Relaxed structures: P21/c La2SiO5(100) on F-43m BeS(110)

2 cells of La2SiO5(100) on 6 of BeS(110), with [001] along [1-10]; the film is strained by −1.9% and −2.7% in the plane and +2.7% along its normal. The learned potential PET-MAD placed the film on the substrate, for up to three pairs of terminations. DFT then relaxed up to 6 Å on each side of the interface, with the rest of the substrate held and the rest of the film rigid, and the same atoms of each slab alone.

The interface (66 Be, 48 La, 120 O, 66 S and 24 Si atoms), relaxed in r2SCAN+rVV10:
324
Lattice="6.8798 0 0 0 14.5942 0 0 0 60.48" pbc="T T F"
S 1.717 3.59 7.893
S 5.157 3.59 7.893
S 1.717 8.455 7.893
S 5.157 8.455 7.893
S 1.717 13.319 7.893
S 5.157 13.319 7.893
Be 3.438 4.526 8.385
Be 6.877 4.526 8.385
Be 3.438 9.39 8.385
Be 6.877 9.39 8.385
Be 3.438 14.255 8.385
Be 6.877 14.255 8.385
Be 1.722 2.434 9.644
Be 5.162 2.434 9.644
Be 1.722 7.299 9.644
Be 5.162 7.299 9.644
Be 1.722 12.164 9.644
Be 5.162 12.164 9.644
S 0.002 1.22 9.701
S 3.441 1.22 9.701
S 0.002 6.085 9.701
S 3.441 6.085 9.701
S 0.002 10.949 9.701
S 3.441 10.949 9.701
S 1.72 3.641 11.399
S 5.16 3.641 11.399
Be 0.001 4.861 11.43
Be 3.441 4.861 11.43
S 1.72 8.506 11.399
S 5.16 8.506 11.399
Be 0.001 9.726 11.43
Be 3.441 9.726 11.43
S 1.72 13.371 11.399
S 5.16 13.371 11.399
Be 0.001 14.591 11.43
Be 3.441 14.591 11.43
S 0 1.216 13.123
S 3.44 1.216 13.123
Be 1.72 2.432 13.123
Be 5.16 2.432 13.123
S 0 6.081 13.123
S 3.44 6.081 13.123
Be 1.72 7.297 13.123
Be 5.16 7.297 13.123
S 0 10.946 13.123
S 3.44 10.946 13.123
Be 1.72 12.162 13.123
Be 5.16 12.162 13.123
Be 0 0 14.843
Be 3.44 0 14.843
S 1.72 3.649 14.843
S 5.16 3.649 14.843
Be 0 4.865 14.843
Be 3.44 4.865 14.843
S 1.72 8.513 14.843
S 5.16 8.513 14.843
Be 0 9.729 14.843
Be 3.44 9.729 14.843
S 1.72 13.378 14.843
S 5.16 13.378 14.843
S 0 1.216 16.563
S 3.44 1.216 16.563
Be 1.72 2.432 16.563
Be 5.16 2.432 16.563
S 0 6.081 16.563
S 3.44 6.081 16.563
Be 1.72 7.297 16.563
Be 5.16 7.297 16.563
S 0 10.946 16.563
S 3.44 10.946 16.563
Be 1.72 12.162 16.563
Be 5.16 12.162 16.563
Be 0 0 18.283
Be 3.44 0 18.283
S 1.72 3.649 18.283
S 5.16 3.649 18.283
Be 0 4.865 18.283
Be 3.44 4.865 18.283
S 1.72 8.513 18.283
S 5.16 8.513 18.283
Be 0 9.729 18.283
Be 3.44 9.729 18.283
S 1.72 13.378 18.283
S 5.16 13.378 18.283
S 0 1.216 20.003
S 3.44 1.216 20.003
Be 1.72 2.432 20.003
Be 5.16 2.432 20.003
S 0 6.081 20.003
S 3.44 6.081 20.003
Be 1.72 7.297 20.003
Be 5.16 7.297 20.003
S 0 10.946 20.003
S 3.44 10.946 20.003
Be 1.72 12.162 20.003
Be 5.16 12.162 20.003
S 1.721 3.648 21.686
S 5.161 3.652 21.701
Be 0 4.869 21.675
Be 3.436 4.874 21.665
S 1.716 8.524 21.748
S 5.163 8.53 21.735
S 1.721 13.349 21.749
S 5.17 13.342 21.742
Be 0.002 14.558 21.659
Be 3.451 14.55 21.671
Be 0.005 9.76 21.818
Be 3.438 9.764 21.811
S 0.007 1.262 23.364
S 3.466 1.257 23.364
Be 1.744 2.45 23.412
Be 5.166 2.468 23.443
S 3.427 6.11 23.352
S 6.87 6.075 23.377
Be 1.69 7.322 23.487
Be 5.158 7.322 23.459
Be 1.741 12.046 23.487
Be 5.165 12.036 23.483
S 0.014 10.881 23.637
S 3.444 10.896 23.589
Be 3.442 4.509 24.523
Be 0.02 14.282 24.575
Be 0.013 4.541 24.673
Be 3.489 14.407 24.736
S 1.745 3.602 25.14
S 5.145 3.645 25.204
S 5.189 13.397 25.193
S 1.757 13.476 25.217
S 1.634 8.181 25.349
S 5.161 8.22 25.282
Be 6.819 9.423 25.745
Be 3.397 9.056 25.951
O 6.73 9.844 27.226
O 3.357 9.616 27.391
O 6.675 2.188 27.847
La 6.744 6.938 27.815
La 3.326 12.509 27.81
O 4.438 0.197 27.936
O 0.975 4.731 27.938
La 3.29 4.937 27.86
La 6.748 14.466 27.879
O 3.116 2.657 28.019
O 1.125 12.057 28.069
O 4.514 7.3 28.223
Si 6.816 11.005 28.354
Si 6.803 3.617 28.532
Si 3.37 8.407 28.499
O 5.513 12.004 28.458
O 2.075 0.144 28.628
Si 3.346 1.202 28.607
O 5.494 4.633 28.57
O 2.022 7.48 28.561
O 0.057 10.418 29.903
O 3.514 8.975 30.036
O 3.599 1.413 30.241
O 0.152 3.356 30.167
O 3.193 5.108 30.192
O 6.681 6.995 30.18
O 3.256 12.404 30.151
O 6.647 14.285 30.207
La 5.476 5.131 31.028
La 2.023 6.984 31.029
La 5.479 12.394 30.981
La 2.048 14.255 31.076
La 5.761 1.509 31.416
La 2.318 3.289 31.39
La 5.718 8.789 31.373
La 2.277 10.615 31.373
O 1.077 8.795 32.236
O 4.519 10.625 32.237
O 1.116 1.455 32.274
O 4.553 3.348 32.267
O 0.805 5.257 32.337
O 4.229 6.878 32.322
O 0.78 12.501 32.319
O 4.26 14.111 32.342
O 5.666 1.049 33.851
O 2.223 3.741 33.852
Si 0.997 4.825 33.906
Si 4.44 7.263 33.908
O 5.666 8.347 33.851
O 2.223 11.039 33.852
Si 0.997 12.123 33.906
Si 4.44 14.56 33.908
O 3.199 0.844 34.494
O 6.633 3.949 34.49
O 3.199 8.141 34.494
O 6.633 11.246 34.49
La 0.917 1.634 34.72
La 4.354 3.158 34.722
La 0.917 8.931 34.72
La 4.354 10.455 34.722
O 4.674 6.036 34.91
O 1.23 6.053 34.907
O 4.674 13.333 34.91
O 1.23 13.35 34.907
O 2.553 2.389 36.549
O 2.553 9.687 36.549
O 5.999 2.407 36.551
O 5.999 9.704 36.551
La 6.314 5.281 36.737
La 2.871 6.807 36.739
La 6.314 12.578 36.737
La 2.871 14.104 36.739
O 0.595 0.302 36.965
O 4.033 4.49 36.967
O 0.595 7.599 36.965
O 4.033 11.787 36.967
O 5.005 0.093 37.602
Si 6.232 1.178 37.55
Si 2.789 3.615 37.552
O 1.566 4.703 37.61
O 5.005 7.39 37.602
Si 6.232 8.475 37.55
Si 2.789 10.912 37.552
O 1.566 12 37.61
O 6.432 1.564 39.134
O 2.99 3.228 39.136
O 6.432 8.861 39.134
O 2.99 10.525 39.136
O 6.141 5.147 39.208
O 2.701 6.943 39.206
O 6.141 12.444 39.208
O 2.701 14.24 39.206
La 1.488 5.119 40.085
La 4.929 6.971 40.079
La 1.488 12.416 40.085
La 4.929 14.268 40.079
La 1.766 1.47 40.411
La 5.205 3.322 40.411
La 1.766 8.767 40.411
La 5.205 10.62 40.411
O 3.995 1.499 41.283
O 0.554 3.293 41.286
O 3.995 8.796 41.283
O 0.554 10.59 41.286
O 3.704 5.215 41.358
O 0.263 6.875 41.359
O 3.704 12.512 41.358
O 0.263 14.173 41.359
O 1.693 1.049 42.886
O 5.129 3.741 42.887
Si 3.903 4.825 42.941
Si 0.466 7.263 42.943
O 1.693 8.347 42.886
O 5.129 11.039 42.887
Si 3.903 12.123 42.941
Si 0.466 14.56 42.943
O 6.105 0.844 43.529
O 2.659 3.949 43.525
O 6.105 8.141 43.529
O 2.659 11.246 43.525
La 3.823 1.634 43.754
La 0.381 3.158 43.756
La 3.823 8.931 43.754
La 0.381 10.455 43.756
O 0.701 6.036 43.945
O 4.136 6.053 43.942
O 0.701 13.333 43.945
O 4.136 13.35 43.942
O 2.026 2.407 45.585
O 5.459 2.389 45.584
O 2.026 9.704 45.585
O 5.459 9.687 45.584
La 2.341 5.281 45.771
La 5.777 6.807 45.774
La 2.341 12.578 45.771
La 5.777 14.104 45.774
O 3.501 0.302 46
O 0.06 4.49 46.002
O 3.501 7.599 46
O 0.06 11.787 46.002
O 1.032 0.093 46.636
Si 2.258 1.178 46.585
Si 5.695 3.615 46.587
O 4.472 4.703 46.645
O 1.032 7.39 46.636
Si 2.258 8.475 46.585
Si 5.695 10.912 46.587
O 4.472 12 46.645
O 2.453 1.593 48.153
O 5.893 3.197 48.154
O 2.159 5.109 48.229
O 5.6 6.975 48.227
O 2.453 8.891 48.153
O 5.893 10.494 48.154
O 2.159 12.406 48.229
O 5.6 14.272 48.227
La 4.389 5.179 49.109
La 0.95 6.91 49.102
La 4.389 12.476 49.109
La 0.95 14.208 49.102
La 4.653 1.473 49.461
La 1.212 3.319 49.461
La 4.653 8.77 49.461
La 1.212 10.616 49.461
O 0.077 1.423 50.329
O 3.517 3.363 50.33
O 0.077 8.72 50.329
O 3.517 10.66 50.33
O 6.523 5.051 50.373
O 3.082 7.04 50.37
O 6.523 12.348 50.373
O 3.082 14.337 50.37
O 4.675 1.011 51.917
O 1.232 3.775 51.916
O 4.675 8.308 51.917
O 1.232 11.072 51.916
Si 3.365 0.004 52.007
Si 6.804 4.784 52.01
Si 3.365 7.302 52.007
Si 6.804 12.081 52.01
La 0.015 1.273 52.619
La 3.453 3.517 52.621
O 3.573 5.854 52.646
La 0.015 8.57 52.619
La 3.453 10.814 52.621
O 3.573 13.151 52.646
O 2.304 1.051 52.68
O 5.743 3.737 52.681
O 0.134 6.228 52.654
O 2.304 8.348 52.68
O 5.743 11.034 52.681
O 0.134 13.525 52.654

The strained slab of P21/c La2SiO5(100) alone (48 La, 120 O and 24 Si atoms), relaxed in r2SCAN+rVV10:
192
Lattice="6.8798 0 0 0 14.5942 0 0 0 38.4" pbc="T T F"
O 4.394 0.109 6.737
O 0.954 4.71 6.739
O 4.394 7.406 6.738
O 0.954 12.007 6.739
O 6.578 2.213 6.763
O 3.138 2.605 6.761
La 3.246 4.944 6.837
La 6.686 7.173 6.838
O 6.578 9.511 6.762
O 3.139 9.903 6.762
La 3.246 12.242 6.837
La 6.686 14.469 6.838
Si 3.338 1.163 7.421
Si 6.777 3.656 7.421
Si 3.338 8.46 7.421
Si 6.777 10.954 7.421
O 2.033 0.14 7.508
O 5.473 4.68 7.508
O 2.033 7.437 7.507
O 5.473 11.978 7.508
O 3.621 1.423 9.058
O 0.18 3.396 9.059
O 3.198 5.091 9.127
O 6.637 7.026 9.127
O 3.621 8.72 9.058
O 0.18 10.693 9.059
O 3.198 12.388 9.127
O 6.637 14.323 9.127
La 5.49 5.138 9.978
La 2.051 6.978 9.976
La 5.49 12.435 9.978
La 2.051 14.276 9.977
La 5.753 1.535 10.345
La 2.313 3.285 10.344
La 5.753 8.832 10.345
La 2.313 10.582 10.344
O 1.109 1.471 11.204
O 4.547 3.349 11.204
O 1.109 8.768 11.204
O 4.548 10.646 11.204
O 0.808 5.252 11.284
O 4.248 6.865 11.286
O 0.808 12.549 11.284
O 4.248 14.162 11.286
O 5.676 1.064 12.805
O 2.233 3.756 12.806
O 5.676 8.361 12.805
O 2.233 11.053 12.806
Si 1.006 4.84 12.86
Si 4.449 7.278 12.862
Si 1.006 12.137 12.86
Si 4.449 14.575 12.862
O 3.208 0.859 13.448
O 6.642 3.964 13.444
O 3.208 8.156 13.448
O 6.642 11.261 13.444
La 0.926 1.649 13.674
La 4.364 3.172 13.675
La 0.926 8.946 13.674
La 4.364 10.469 13.675
O 1.239 6.067 13.861
O 4.684 6.051 13.864
O 4.684 13.348 13.864
O 1.239 13.365 13.861
O 2.562 2.404 15.503
O 6.009 2.422 15.505
O 2.562 9.701 15.503
O 6.009 9.719 15.505
La 6.324 5.295 15.691
La 2.88 6.821 15.693
La 6.324 12.592 15.691
La 2.88 14.118 15.693
O 0.604 0.317 15.919
O 4.043 4.504 15.921
O 0.604 7.614 15.919
O 4.043 11.801 15.921
Si 6.241 1.193 16.504
Si 2.799 3.629 16.506
Si 6.241 8.49 16.504
Si 2.799 10.927 16.506
O 5.015 0.107 16.556
O 1.575 4.717 16.564
O 5.015 7.404 16.556
O 1.575 12.014 16.564
O 6.441 1.579 18.088
O 3 3.242 18.09
O 6.441 8.876 18.088
O 3 10.539 18.09
O 6.15 5.162 18.162
O 2.71 6.957 18.16
O 6.15 12.459 18.162
O 2.71 14.254 18.16
La 1.498 5.133 19.039
La 4.938 6.985 19.032
La 1.498 12.431 19.039
La 4.938 14.282 19.032
La 1.776 1.484 19.365
La 5.215 3.337 19.364
La 1.776 8.781 19.365
La 5.215 10.634 19.364
O 4.004 1.514 20.237
O 0.564 3.307 20.24
O 4.004 8.811 20.237
O 0.564 10.604 20.24
O 3.714 5.229 20.312
O 0.272 6.89 20.313
O 3.714 12.526 20.312
O 0.272 14.187 20.313
O 1.702 1.064 21.84
O 5.139 3.756 21.84
O 1.702 8.361 21.84
O 5.139 11.053 21.84
Si 3.912 4.84 21.895
Si 0.476 7.278 21.897
Si 3.912 12.137 21.895
Si 0.476 14.575 21.897
O 6.114 0.859 22.483
O 2.669 3.964 22.478
O 6.114 8.156 22.483
O 2.669 11.261 22.478
La 3.833 1.649 22.708
La 0.39 3.172 22.71
La 3.833 8.946 22.708
La 0.39 10.469 22.71
O 0.71 6.051 22.899
O 4.145 6.067 22.896
O 0.71 13.348 22.899
O 4.145 13.365 22.896
O 2.035 2.422 24.539
O 5.468 2.404 24.538
O 2.035 9.719 24.539
O 5.468 9.701 24.538
La 2.35 5.295 24.725
La 5.787 6.821 24.728
La 2.35 12.592 24.725
La 5.787 14.118 24.728
O 3.51 0.317 24.954
O 0.069 4.504 24.956
O 3.51 7.614 24.954
O 0.069 11.801 24.956
Si 2.268 1.193 25.539
Si 5.705 3.629 25.541
Si 2.268 8.49 25.539
Si 5.705 10.927 25.541
O 1.041 0.107 25.59
O 4.481 4.717 25.599
O 1.041 7.404 25.59
O 4.481 12.014 25.599
O 2.462 1.608 27.107
O 5.902 3.212 27.108
O 2.462 8.905 27.107
O 5.902 10.508 27.108
O 2.169 5.124 27.183
O 5.609 6.989 27.181
O 2.169 12.421 27.183
O 5.609 14.286 27.181
La 4.398 5.193 28.063
La 0.959 6.925 28.056
La 4.398 12.49 28.063
La 0.959 14.222 28.056
La 4.662 1.487 28.415
La 1.221 3.334 28.415
La 4.662 8.784 28.415
La 1.221 10.631 28.415
O 0.086 1.437 29.283
O 3.526 3.377 29.284
O 6.532 5.065 29.326
O 3.091 7.055 29.324
O 0.086 8.734 29.283
O 3.526 10.675 29.284
O 6.532 12.362 29.326
O 3.091 14.352 29.324
O 4.684 1.026 30.871
O 1.242 3.789 30.87
O 4.684 8.323 30.871
O 1.242 11.087 30.87
Si 3.374 0.019 30.961
Si 6.813 4.798 30.964
Si 3.374 7.316 30.961
Si 6.813 12.095 30.964
O 2.313 1.065 31.634
La 0.025 1.288 31.573
La 3.463 3.531 31.575
O 5.752 3.752 31.635
O 3.583 5.868 31.599
O 0.143 6.243 31.608
O 2.313 8.362 31.634
La 0.025 8.585 31.573
La 3.463 10.828 31.575
O 5.752 11.049 31.635
O 3.583 13.165 31.599
O 0.143 13.54 31.608
